Relaxed structures: amorphous Al72Pb28 oxide

A learned potential made each cell by melting and quenching, and DFT then relaxed it at 0 K.

A cell of the glass, with its volume free (Al30O57Pb12), relaxed in r2SCAN+rVV10:
99
Lattice="11.2069 0 0 0 11.2069 0 0 0 11.2069" pbc="T T T"
Al 4.44 0.482 0.006
Pb 9.162 3.149 0.023
Al 5.063 5.666 0.139
O 2.722 0.101 0.346
O 1.131 2.399 0.308
O 0.564 6.567 0.353
O 2.667 8.571 0.447
Al 4.443 8.764 0.528
Pb 9.881 10.309 0.517
O 3.414 5.632 0.89
Al 2.226 6.903 0.928
O 5.356 1.177 1.29
Al 7.358 1.165 1.323
O 6.251 5.122 1.276
Al 1.784 1.227 1.415
O 9.372 1.223 1.469
O 7.349 10.661 1.745
Al 11.11 7.061 2.003
O 0.562 0.118 2.061
Pb 7.712 6.817 2.086
O 4.688 9.316 2.135
O 7.458 2.695 2.208
O 10.439 8.679 2.272
Al 6.417 4.002 2.597
O 1.623 7.216 2.566
O 2.875 1.662 2.689
Al 6.095 10.137 2.832
Al 10.397 0.961 2.872
Al 4.607 1.548 2.854
Pb 2.307 9.45 2.938
O 10.104 6.058 3.011
O 4.942 3.251 3.163
Pb 3.076 4.444 3.159
O 5.331 0.259 3.815
O 7.063 5.109 3.825
O 6.717 8.929 3.894
Al 10.217 9.281 3.926
O 10.892 2.226 3.984
O 9.857 10.966 4.055
Pb 8.857 3.162 4.568
O 4.441 5.531 4.737
Al 10.02 6.412 4.747
O 9.213 8.054 4.801
O 0.59 9.276 4.763
Al 6.141 5.513 5.283
Al 7.547 8.449 5.301
Pb 0.634 0.532 5.449
O 9.303 5.157 5.692
O 0.272 6.665 5.686
Pb 4.911 10.072 5.698
O 6.575 7.125 5.995
Al 1 8.187 6.081
Pb 2.991 5.552 6.389
O 2.723 7.873 6.392
O 7.336 9.735 6.448
O 6.565 4.389 6.59
O 9.267 2.853 6.89
O 4.209 0.203 7.437
O 10.757 0.256 7.408
Pb 10.782 4.897 7.411
Al 7.87 3.729 7.561
O 0.838 8.996 7.625
O 3.97 3.317 7.698
O 4.821 5.899 7.677
Al 5.881 7.292 7.671
Al 7.933 10.403 7.932
Al 9.741 1.564 7.975
O 4.72 8.592 8.033
Al 2.706 8.341 8.145
O 8.158 0.92 8.162
Al 5.38 4.236 8.189
Al 3.708 1.682 8.272
O 6.623 2.954 8.572
O 8.652 4.776 8.703
O 7.286 7.299 8.729
Al 10.996 10.024 8.651
O 9.255 9.675 8.824
Al 4.672 10.229 8.834
O 2.109 1.983 8.873
O 10.373 6.682 8.884
O 6.435 10.655 8.858
O 2.098 6.949 9.141
O 2.886 9.815 9.143
Al 6.711 1.304 9.26
O 10.436 2.326 9.395
Al 8.695 6.381 9.38
O 4.794 1.3 9.692
Pb 2.64 4.35 9.68
Al 0.785 1.708 9.939
O 4.882 4.636 9.944
Al 0.485 7.226 9.857
O 0.52 11.182 9.971
O 0.397 8.922 10.221
Pb 7.313 8.751 10.536
Al 1.847 9.99 10.549
O 4.905 10.07 10.692
O 7.556 1.51 10.798
O 8.587 6.785 11.091
O 5.351 7.395 11.187

A cell of the glass, with its volume free (Al30O57Pb12), relaxed in r2SCAN+rVV10:
99
Lattice="11.3028 0 0 0 11.3028 0 0 0 11.3028" pbc="T T T"
O 9.238 11.004 0.007
O 6.59 6.117 0.277
O 0.153 1.612 0.605
Al 8.26 6.535 0.591
O 4.353 10.312 0.638
O 8.646 8.189 0.763
Al 1.03 3.062 0.945
O 11.233 9.869 0.855
O 7.258 3.47 1.008
O 0.342 4.699 1.121
Al 9.435 9.637 1.128
O 6.807 0.434 1.246
O 4.047 1.614 1.344
Al 0.565 8.269 1.255
Al 3.901 8.689 1.285
Pb 5.174 4.437 1.437
O 2.243 8.316 1.485
Al 5.081 0.273 1.657
O 8.783 5.707 2.087
Al 8.082 4.079 2.419
O 1.415 2.889 2.679
O 10.95 7.747 2.682
O 9.278 10.231 2.764
O 4.403 8.495 2.924
O 9.214 3.009 3.204
Pb 1.389 4.989 3.25
Al 9.77 6.567 3.242
Pb 0.064 1.244 3.383
O 5.31 11.153 3.372
Pb 7.667 0.525 3.464
O 6.774 4.558 3.501
Al 4.813 9.657 4.133
O 10.571 5.287 4.178
Pb 2.007 8.163 4.235
Al 9.716 9.293 4.186
O 8.857 7.665 4.29
Pb 4.245 2.576 4.698
Al 9.74 3.766 4.719
O 1.754 1.142 5.058
O 8.312 9.903 5.125
Al 6.909 4.804 5.246
O 5.844 8.839 5.246
O 11.174 9.534 5.173
O 3.34 9.873 5.177
O 10.921 2.649 5.32
Al 7.453 8.176 5.358
O 2.377 3.783 5.6
O 8.421 4.084 5.781
O 5.468 4.044 5.904
Al 2.739 0.02 5.958
Al 1.196 2.522 6.025
O 6.982 6.473 5.99
O 2.618 6.741 6.009
O 4.041 1.081 6.424
Al 2.27 5.189 6.695
Pb 10.511 6.805 6.674
Al 0.021 10.037 6.9
Al 8.257 10.251 6.867
O 7.164 0.251 7.107
O 0.536 4.985 7.079
Pb 4.402 8.134 7.053
O 7.821 8.55 7.17
O 9.838 10.862 7.317
O 1.574 10.967 7.285
Al 7.366 6.932 7.709
Pb 8.799 1.821 7.779
O 0.249 8.547 7.826
O 1.041 2.354 7.858
Pb 5.243 3.995 8.151
O 8.855 6.191 8.181
Pb 5.3 0.612 8.312
O 2.985 4.725 8.254
Al 0.337 3.93 8.458
Al 1.593 0.825 8.72
O 5.961 6.757 8.743
O 4.254 9.831 8.767
O 10.037 3.642 8.957
Al 8.879 4.873 9.312
O 7.323 4.165 9.43
Pb 1.47 8.905 9.605
O 3.01 1.165 9.657
O 0.483 11.163 9.686
O 0.896 4.99 9.797
O 7.734 1.577 10.002
Al 2.655 4.743 10.005
O 6.596 10.308 10.128
Al 5.385 6.611 10.418
Al 5.018 9.686 10.355
O 5.179 2.887 10.598
O 4.024 5.553 10.644
Al 6.939 2.978 10.657
O 9.404 5.65 10.807
Al 7.575 0.141 10.973
Al 3.671 2.061 11.009
Al 11.158 5.689 11.072
O 0.302 7.353 11.107
O 4.692 8.088 11.063
Al 10.991 0.106 11.212
O 2.437 3.359 11.153

A cell of the glass, with its volume free (Al30O56Pb11), relaxed in r2SCAN+rVV10:
97
Lattice="11.1448 0 0 0 11.1448 0 0 0 11.1448" pbc="T T T"
O 9.933 2.434 0.052
Al 2.248 2.076 0.376
O 6.603 7.984 0.597
Pb 5.265 9.948 0.74
Pb 7.379 1.855 0.936
O 5.437 3.305 0.895
O 1.033 0.986 1.026
Al 5.851 6.411 0.973
O 4.103 5.884 1.288
Al 2.464 6.741 1.436
Al 10.685 1.769 1.478
O 2.717 3.212 1.685
Al 4.244 4.133 1.838
Pb 9.14 5.19 1.924
O 2.784 8.299 2.144
O 6.777 5.761 2.308
O 6.622 11.015 2.342
O 9.574 0.826 2.417
O 1.591 5.601 2.45
O 11.08 3.13 2.57
Al 1.482 3.899 2.805
Pb 8.719 9.975 2.915
O 7.821 3.316 2.959
O 4.044 10.439 3.376
O 4.851 4.123 3.489
Al 6.582 4.458 3.475
Al 3.355 8.79 3.711
Al 5.643 10.929 3.794
O 9.374 6.299 4.047
Pb 2.07 0.437 4.109
Pb 9.336 2.13 4.337
O 1.999 3.648 4.489
O 4.448 7.667 4.5
Pb 0.373 6.23 4.654
O 6.413 9.622 4.707
O 2.075 9.315 4.831
O 8.778 11.036 4.872
O 7.048 4.99 5.148
O 6.107 0.873 5.169
Pb 3.806 4.934 5.423
Al 8.271 6.282 5.391
Al 5.727 8.209 5.505
Al 7.323 10.796 5.743
O 10.824 4.148 5.946
O 3.431 0.695 5.96
Al 1.172 3.246 6.012
O 7.374 7.645 5.955
O 0.904 1.55 6.159
O 0.157 7.841 6.239
O 5.162 3.189 6.279
Al 4.96 1.455 6.423
Al 1.549 8.879 6.474
Al 6.517 4.202 6.714
O 9.242 6.036 6.904
Al 2.046 0.62 7.117
O 8.076 3.483 7.192
Al 9.661 4.353 7.196
O 5.455 8.523 7.217
O 2.159 3.864 7.329
O 2.696 7.938 7.433
O 1.247 10.28 7.444
O 7.264 10.284 7.386
Al 10.25 7.397 7.541
Al 7.425 8.508 7.589
O 5.887 5.425 7.717
O 9.212 8.73 7.845
O 5.489 0.926 8.023
Al 4.077 8.617 8.288
O 2.845 1.381 8.479
O 8.479 1.019 8.709
Al 8.412 2.729 8.825
Al 2.675 3.097 8.813
O 10.012 3.599 8.752
Al 6.964 0.08 8.937
O 0.037 6.88 8.886
Pb 2.35 6.202 8.989
Al 5.855 6.442 9.092
O 7.232 7.533 9.066
Pb 9.959 10.448 9.128
O 3.777 10.042 9.245
Al 4.288 0.624 9.403
O 4.38 7.327 9.446
O 4.137 3.566 9.571
O 7.144 3.134 9.88
O 7.901 9.954 10.032
O 1.46 3.062 10.186
O 5.869 0.377 10.349
Al 10.878 3.606 10.313
Al 5.639 3.825 10.367
O 6.08 5.535 10.589
Al 10.937 6.813 10.629
Al 7.926 8.263 10.556
O 3.375 0.869 10.982
O 10.725 5.145 11.047
Pb 2.047 10.064 10.978
O 1.506 7.153 11.127
O 9.525 7.763 11.063

A cell of the glass, with its volume free (Al30O57Pb12), relaxed in r2SCAN+rVV10:
99
Lattice="11.114 0 0 0 11.114 0 0 0 11.114" pbc="T T T"
Al 7.394 1.057 0.079
O 3.058 0.799 0.574
O 8.932 1.819 0.74
Pb 0.537 1.78 0.897
O 4.627 3.096 1.005
Al 3.909 6.675 1.056
O 6.093 0.777 1.214
O 7.69 4.623 1.24
O 5.691 6.455 1.242
Al 9.476 4.874 1.278
O 3.23 5.047 1.277
Al 4.485 1.408 1.383
O 10.48 9.704 1.405
Al 8.801 10.035 1.581
O 9.819 6.535 1.734
O 7.842 8.563 1.827
Pb 5.689 9.224 1.95
Al 6.505 5.321 2.306
O 3.561 7.815 2.291
Al 3.847 3.771 2.575
O 10.069 3.821 2.592
Pb 0.614 7.895 2.589
Al 8.68 7.367 2.76
O 0.956 1.16 2.949
Pb 8.159 2.355 2.882
O 3.774 1.869 2.98
O 8.457 11.037 2.97
O 5.448 4.295 3.247
O 7.532 6.183 3.447
Al 2.545 0.696 3.554
O 3.23 10.244 3.626
O 0.718 5.842 3.763
Al 3.61 8.565 3.882
O 2.927 4.32 3.993
Al 10.819 4.466 4.087
O 9.488 8.191 4.064
O 5.333 8.536 4.359
Al 9.258 10.893 4.519
Al 0.283 1.377 4.647
Al 2.211 5.858 4.676
O 10.972 10.643 4.703
O 9.539 1.571 4.793
O 2.54 7.581 4.833
O 0.564 3.172 4.959
Al 5.287 4.332 5.05
Al 7.951 5.615 5.082
Pb 5.235 0.953 5.215
O 2.073 1.233 5.218
O 9.539 4.987 5.175
O 7.001 4.22 5.535
O 4.898 5.954 5.503
Al 2.391 3.343 5.609
O 4.331 3.025 5.73
Al 5.766 7.462 5.688
Al 8.947 8.336 5.721
O 8.309 10.035 5.808
O 7.579 7.178 5.891
Pb 1.06 9.341 6.195
O 2.088 5.081 6.253
Pb 8.885 2.981 6.507
O 7.197 1.41 6.604
O 3.852 0.217 6.772
O 10.277 8.211 6.83
Al 2.174 0.923 7.115
Al 7.641 10.965 7.211
O 0.425 0.422 7.264
O 2.17 2.674 7.306
O 5.242 7.8 7.314
Pb 3.594 6.105 7.752
O 6.134 10.419 7.939
Pb 5.844 2.94 8.377
O 1.939 7.776 8.4
Al 4.357 10.99 8.426
O 8.913 10.801 8.46
Pb 0.918 3.844 8.62
Pb 10.889 7.066 8.643
Al 5.758 8.813 8.598
Al 10.548 0.536 8.702
O 2.552 0.351 8.818
O 10.228 2.259 9.024
O 4.237 9.419 9.314
O 7.211 8.39 9.433
O 4.797 1.299 9.469
Al 8.514 9.519 9.7
O 5.032 4.633 9.838
Al 2.818 8.398 9.844
O 7.497 2.267 9.875
O 10.057 8.73 9.923
Al 3.097 1.413 10.064
O 2.56 3.118 10.164
O 0.064 0.101 10.276
Al 9.148 2.808 10.328
Pb 6.835 5.904 10.399
O 3.757 7.076 10.501
O 9.84 4.334 10.771
Al 0.119 9.61 10.944
Al 3.807 4.108 10.956
O 1.617 8.801 11.017
O 8.078 10.524 11.102

A cell of the glass, with its volume free (Al30O57Pb12), relaxed in r2SCAN+rVV10:
99
Lattice="11.2841 0 0 0 11.2841 0 0 0 11.2841" pbc="T T T"
O 0.635 1.482 0.041
Al 4.552 8.488 0.032
O 2.638 3.506 0.329
O 3.923 0.517 0.415
Al 11.277 4.726 0.51
O 9.618 5.245 0.516
Pb 9.401 1.193 0.732
Al 9.838 7.068 0.698
O 7.212 1.309 0.815
Al 7.829 5.303 0.763
O 8.027 7.069 0.848
O 2.984 8.279 0.833
O 0.602 6.334 1.009
Pb 3.632 5.596 1.064
O 5.724 9.213 1.056
Al 1.542 2.412 1.188
Pb 5.733 2.857 1.152
Al 7.384 8.675 1.199
O 0.415 3.68 1.886
O 10.291 8.009 2.128
Al 3.721 0.574 2.162
O 7.268 4.467 2.217
O 2.212 1.51 2.511
Al 0.477 7.119 2.645
Al 2.993 8.713 2.566
O 7.918 9.331 2.733
O 3.367 10.35 2.932
O 4.904 1.598 2.98
O 4.052 7.551 3.303
O 1.434 8.398 3.279
Al 9.552 9.125 3.297
O 4.788 4.766 3.41
O 2.18 5.404 3.373
O 10.14 10.773 3.449
Al 0.7 4.447 3.531
O 6.842 6.907 3.518
Al 6.482 5.249 3.608
O 11.006 5.946 3.791
Al 3.698 6.007 4.043
Pb 1.114 11.088 3.972
Pb 6.07 8.741 4.191
Pb 3.775 2.744 4.545
Pb 8.573 0.45 4.826
O 0.427 3.369 4.801
O 9.931 8.327 4.843
Al 10.311 6.665 5.248
O 8.8 2.99 5.503
O 6.512 4.911 5.451
O 4.027 6.263 5.741
Al 10.519 2.879 5.938
O 10.495 1.107 6.067
O 9.155 5.685 6.064
Al 8.028 4.375 6.151
O 1.959 0.587 6.255
Pb 2.422 8.103 6.322
O 8.508 9.887 6.255
Al 5.614 6.126 6.511
O 4.538 1.704 6.619
O 6.554 7.596 6.623
Al 10.091 8.941 6.663
O 11.088 7.257 6.764
O 3.895 9.91 6.862
Al 3.501 0.31 6.968
Al 0.43 0.365 7.074
O 0.135 9.947 7.143
Al 7.488 8.911 7.336
O 10.697 3.593 7.57
O 7.815 4.134 7.895
Pb 8.019 1.803 8.247
O 5.408 5.439 8.205
Pb 9.948 5.842 8.247
O 3.809 7.674 8.163
Al 4.333 2.289 8.308
O 9.019 8.552 8.267
Al 4.702 9.208 8.259
O 6.347 9.715 8.335
O 0.412 1.242 8.642
O 3.011 3.317 8.629
O 3.683 0.653 8.763
O 5.865 2.69 9.059
Al 10.928 2.807 9.119
Al 6.523 4.334 9.08
Al 4.257 6.358 9.214
O 9.409 2.378 9.91
Al 9.349 9.227 9.926
Al 2.283 4.045 9.964
O 2.816 5.705 9.971
O 4.208 9.591 9.962
Al 0.373 0.253 10.119
O 0.461 4.084 10.157
O 1.676 10.412 10.219
O 10.106 10.787 10.17
Pb 1.431 8.055 10.264
Al 3.281 11.088 10.256
O 5.037 6.981 10.64
O 10.361 7.928 10.559
O 6.968 4.715 10.683
Pb 6.379 11.057 10.652
O 8.027 9.491 11.047

A cell of the glass, with its volume free (Al30O56Pb11), relaxed in r2SCAN+rVV10:
97
Lattice="10.9976 0 0 0 10.9976 0 0 0 10.9976" pbc="T T T"
O 6.759 5.95 0.515
O 1.297 6.708 0.461
Al 2.98 7.342 0.615
O 2.538 1.046 0.676
Al 5.012 1.521 0.794
Al 8.49 5.624 0.822
Pb 2.547 3.527 0.882
O 2.613 9.036 0.967
O 6.787 1.75 1.067
Pb 10.336 2.789 1.382
O 4.496 3.008 1.536
O 6.234 8.604 1.489
Al 2.995 10.62 1.625
O 4.741 0.017 1.679
O 8.388 4.033 1.655
Al 5.935 6.926 1.749
O 9.129 7.014 1.697
Pb 0.315 8.341 1.845
O 4.105 6.626 1.909
Al 7.504 2.691 2.406
O 8.944 1.748 2.814
Pb 6.89 10.32 2.817
O 6.852 6.59 3.272
Al 8.558 7.211 3.336
O 2.69 10.411 3.339
O 0.251 0.277 3.38
O 1.85 7.02 3.604
Al 3.599 6.833 3.65
O 6.46 2.516 3.779
Pb 4.231 1.892 3.891
O 8.464 8.81 4.031
Al 10.035 1.258 4.101
O 4.581 8.176 4.141
O 9.939 6.494 4.219
Al 3.927 9.729 4.429
Al 1.339 10.472 4.588
O 5.263 10.843 4.606
O 4.466 5.64 4.743
O 10.615 2.82 4.793
Al 0.534 7.174 4.762
O 0.241 8.96 4.758
O 2.495 3.517 4.932
Al 6.254 6.075 4.871
O 7.334 4.707 5.079
O 9.235 0.173 5.292
Al 9.565 9.395 5.264
Al 6.701 3.142 5.417
Al 1.183 2.596 5.591
Pb 9.591 4.833 5.749
O 2.732 9.717 5.69
O 1.228 0.83 5.773
Al 3.709 4.41 5.842
O 5.051 3.251 6.065
O 6.958 7.053 6.136
O 0.653 6.266 6.213
Pb 6.304 9.306 6.331
O 7.845 2.349 6.453
Al 8.724 0.899 6.827
O 9.432 8.855 6.906
O 2.893 4.968 7.312
O 1.237 2.694 7.372
Al 2.77 9.61 7.456
Al 1.11 0.796 7.638
Al 1.463 6.364 7.73
O 0.985 9.915 7.728
O 7.598 10.892 7.73
O 2.551 7.726 7.789
O 10.138 1.026 7.853
Al 6.981 6.748 7.873
O 4.523 9.164 7.919
Pb 5.543 1.381 7.997
O 2.937 0.399 8.129
O 5.287 6.314 8.07
Al 10.653 8.875 8.15
Al 2.087 3.813 8.388
Al 4.126 7.503 8.504
O 7.61 5.298 8.597
O 7.235 8.245 8.747
Pb 9.052 3.692 8.768
O 0.105 7.32 8.817
Al 8.063 9.729 9.001
O 1.114 5.103 9.052
O 7.179 2.498 9.395
O 9.798 9.823 9.453
Al 10.348 0.528 9.56
O 1.002 0.955 9.554
O 2.89 2.969 9.676
Al 2.791 1.143 9.827
Pb 5.657 4.79 9.807
O 4.658 1.057 10.131
Al 0.213 6.153 10.148
O 3.952 7.131 10.21
O 7.348 10.621 10.358
Al 7.653 1.32 10.599
Pb 5.343 9.484 10.616
O 9.414 1.471 10.724
O 9.783 5.274 10.661
